Relaxed structures: Fm-3m ZrC(100) on I41md NbP(001)

1 cell of ZrC(100) on 1 of NbP(001), with [01-1] along [010]; the film is strained by +0.2% and +0.2% in the plane and +0.1% along its normal. The learned potential PET-MAD placed the film on the substrate, for up to three pairs of terminations. DFT then relaxed up to 6 Å on each side of the interface, with the rest of the substrate held and the rest of the film rigid, and the same atoms of each slab alone.

The interface (5 C, 5 Nb, 5 P and 5 Zr atoms), relaxed in r2SCAN+rVV10:
20
Lattice="3.3343 0 0 0 3.3343 0 0 0 38.4" pbc="T T F"
P 1.668 1.659 7.375
Nb 0.003 3.326 8.258
P 0.002 1.66 10.195
Nb 1.668 3.328 11.16
P 0 0 13.05
Nb 1.667 1.667 13.993
P 1.665 0 15.892
Nb 3.332 1.668 16.825
P 1.664 1.669 18.779
Nb 3.331 0.002 19.625
C 3.33 0.002 21.763
Zr 1.663 1.669 21.818
Zr 3.33 0.002 24.111
C 1.663 1.669 24.093
C 3.33 0.002 26.451
Zr 1.663 1.669 26.451
Zr 3.328 0.003 28.77
C 1.659 1.667 28.807
Zr 1.66 1.668 31.06
C 3.328 3.333 31.135

The strained slab of Fm-3m ZrC(100) alone (5 C and 5 Zr atoms), relaxed in r2SCAN+rVV10:
10
Lattice="3.3343 0 0 0 3.3343 0 0 0 22.4" pbc="T T F"
C 3.325 0.003 6.529
Zr 1.657 1.672 6.581
C 1.657 1.672 8.835
Zr 3.324 0.005 8.86
C 3.325 0.005 11.201
Zr 1.657 1.672 11.201
Zr 3.323 0.006 13.519
C 1.654 1.67 13.557
Zr 1.655 1.671 15.809
C 3.323 0.002 15.884
